Relaxed structures from a DFT study of chain-C6 adsorbed on Si-terminated NbSi2(10-12)

They can include metastable forms and reference structures, such as a clean host or a free molecule. Learned potentials proposed many of the starting structures, and made any amorphous part.

A slab (C6Nb27Si60), relaxed in rev-vdW-DF2 with the first 45 atoms held:
93
Lattice="14.3393 0 0 -4.658 10.7008 0 0 0 22.5" pbc="T T F"
Si 10.837 1.617 6
Si 6.56 2.243 6.037
Si -0.275 5.184 6
Si 9.787 5.81 6.037
Si 2.952 8.751 6
Si -1.325 9.377 6.037
Si 13.782 0.504 6.487
Si 2.67 4.071 6.487
Si 5.897 7.638 6.487
Nb 8.364 0.541 6.881
Si 4.105 1.081 6.863
Nb 11.592 4.108 6.881
Si 7.332 4.648 6.863
Nb 0.479 7.674 6.881
Si 10.559 8.215 6.863
Nb 0.284 2.986 7.313
Nb 3.511 6.553 7.313
Nb 6.738 10.12 7.313
Nb 1.702 0.082 7.744
Nb 4.929 3.648 7.744
Nb 8.156 7.215 7.744
Si 9.119 3.031 7.763
Si -1.993 6.598 7.763
Si 1.234 10.165 7.763
Si 12.238 1.901 8.138
Si 1.126 5.468 8.138
Si 4.353 9.035 8.138
Si 6.803 2.023 8.588
Si 2.526 2.649 8.626
Si 10.03 5.59 8.588
Si 5.753 6.216 8.626
Si -1.082 9.157 8.588
Si 8.981 9.783 8.626
Si 9.748 0.911 9.076
Si -1.364 4.478 9.076
Si 1.863 8.045 9.076
Nb 4.331 0.947 9.47
Si 0.071 1.487 9.451
Nb 7.558 4.514 9.47
Si 3.298 5.054 9.451
Nb 10.785 8.081 9.47
Si 6.525 8.621 9.451
Nb 10.589 3.393 9.901
Nb -0.523 6.96 9.901
Nb 2.704 10.526 9.901
Nb 11.986 0.5 10.313
Si 5.097 3.434 10.334
Si 8.326 7.011 10.338
Nb 4.114 7.625 10.327
Si -2.833 10.563 10.288
Nb 0.899 4.056 10.391
Si 8.22 2.307 10.716
Si 11.429 5.891 10.714
Si 0.367 9.404 10.69
Si 2.797 2.444 11.167
Si 12.822 3.059 11.197
Si 1.741 6.611 11.199
Si 4.944 10.194 11.168
Si 5.935 5.985 11.261
Si 9.184 9.599 11.274
Si 5.714 1.347 11.734
Si 8.908 4.933 11.739
Si -2.191 8.446 11.654
Nb 0.337 1.403 11.964
Nb 6.762 8.512 12.027
Nb 3.503 4.884 12.082
Si -0.728 5.538 12.127
Si 10.468 1.906 12.235
Si 2.523 9.024 12.2
Nb 3.388 0.174 12.264
Nb 6.574 3.768 12.447
Nb 9.801 7.389 12.479
Nb 11.194 4.482 12.835
Nb 7.974 0.901 12.866
Nb 0.037 8.034 12.905
Si 12.135 0.191 13.017
Si 4.392 7.358 12.97
Si 7.362 6.213 13.251
Si 4.142 2.572 13.36
Si 1.127 3.55 13.363
Si 8.942 3.302 13.603
Si 1.55 5.998 13.576
Si -2.234 6.875 13.632
Si 4.99 9.761 13.568
Si -1.236 2.995 13.706
Si -3.392 9.786 13.846
Si 1.182 10.488 13.757
C 13.447 1.155 13.927
C 1.537 1.797 14.095
C -0.479 9.787 14.139
C 0.472 0.794 14.179
C 2.909 1.292 14.226
C -1.662 10.537 14.422

A slab (C6Nb27Si60), relaxed in rev-vdW-DF2 with the first 45 atoms held:
93
Lattice="14.3393 0 0 -4.658 10.7008 0 0 0 22.5" pbc="T T F"
Si 10.837 1.617 6
Si 6.56 2.243 6.037
Si -0.275 5.184 6
Si 9.787 5.81 6.037
Si 2.952 8.751 6
Si -1.325 9.377 6.037
Si 13.782 0.504 6.487
Si 2.67 4.071 6.487
Si 5.897 7.638 6.487
Nb 8.364 0.541 6.881
Si 4.105 1.081 6.863
Nb 11.592 4.108 6.881
Si 7.332 4.648 6.863
Nb 0.479 7.674 6.881
Si 10.559 8.215 6.863
Nb 0.284 2.986 7.313
Nb 3.511 6.553 7.313
Nb 6.738 10.12 7.313
Nb 1.702 0.082 7.744
Nb 4.929 3.648 7.744
Nb 8.156 7.215 7.744
Si 9.119 3.031 7.763
Si -1.993 6.598 7.763
Si 1.234 10.165 7.763
Si 12.238 1.901 8.138
Si 1.126 5.468 8.138
Si 4.353 9.035 8.138
Si 6.803 2.023 8.588
Si 2.526 2.649 8.626
Si 10.03 5.59 8.588
Si 5.753 6.216 8.626
Si -1.082 9.157 8.588
Si 8.981 9.783 8.626
Si 9.748 0.911 9.076
Si -1.364 4.478 9.076
Si 1.863 8.045 9.076
Nb 4.331 0.947 9.47
Si 0.071 1.487 9.451
Nb 7.558 4.514 9.47
Si 3.298 5.054 9.451
Nb 10.785 8.081 9.47
Si 6.525 8.621 9.451
Nb 10.589 3.393 9.901
Nb -0.523 6.96 9.901
Nb 2.704 10.526 9.901
Nb 11.995 0.492 10.321
Si 5.123 3.432 10.326
Nb 0.903 4.061 10.343
Si 8.318 7.006 10.338
Nb 4.116 7.63 10.31
Si -2.848 10.536 10.283
Si 8.218 2.296 10.727
Si 11.451 5.867 10.729
Si 0.346 9.412 10.719
Si 2.839 2.51 11.131
Si 12.845 3.027 11.204
Si 1.719 6.632 11.179
Si 4.945 10.201 11.184
Si 5.944 5.986 11.271
Si 9.204 9.584 11.274
Si -2.189 8.429 11.59
Si 8.937 4.904 11.746
Si 5.674 1.325 11.756
Nb 0.451 1.442 11.982
Nb 6.75 8.503 12.046
Nb 3.494 4.955 12.058
Si -0.64 5.513 12.16
Si 2.531 9.045 12.212
Nb 3.291 0.224 12.312
Si 10.498 1.86 12.276
Nb 6.579 3.763 12.447
Nb 9.818 7.367 12.467
Nb 7.933 0.896 12.894
Nb 11.233 4.41 12.854
Si 4.364 7.43 12.929
Nb -0.022 8.098 12.942
Si 12.215 0.146 13.032
Si 1.116 3.899 13.021
Si 7.392 6.196 13.25
Si 4.174 2.755 13.281
Si 8.946 3.27 13.604
Si 1.802 6.388 13.624
Si -2.215 6.751 13.593
Si 5.001 9.838 13.605
Si -1.112 2.894 13.746
Si -3.333 9.44 13.773
Si 0.988 10.505 13.822
C 13.637 1.021 13.935
C 1.768 1.392 13.852
C 0.641 0.517 14.117
C -1.453 9.592 14.141
C 3.162 1.417 14.216
C 3.861 0.14 14.482
